Relaxed surfaces of Ru3Ti2Ga2 (I4/mmm)

Miller indices refer to the conventional cell with roughly a = 3.1 Å, c = 20.5 Å. A slab's termination, or an adsorbate's site, needn't be the most stable one. Unless it was free, the lattice is the bulk crystal's, which may come from another functional.

A (001) slab (4 Ga, 6 Ru and 4 Ti atoms), relaxed in r2SCAN:
14
Lattice="3.1115 0 0 0 3.1115 0 0 0 33.7294" pbc="T T F"
Ga 0 0 7.379
Ru 1.556 1.556 8.689
Ti 0 0 10.212
Ru 1.556 1.556 11.737
Ti 0 0 13.259
Ru 1.556 1.556 14.767
Ga 0 0 16.113
Ga 1.556 1.556 17.617
Ru 0 0 18.963
Ti 1.556 1.556 20.471
Ru 0 0 21.992
Ti 1.556 1.556 23.518
Ru 0 0 25.04
Ga 1.556 1.556 26.351
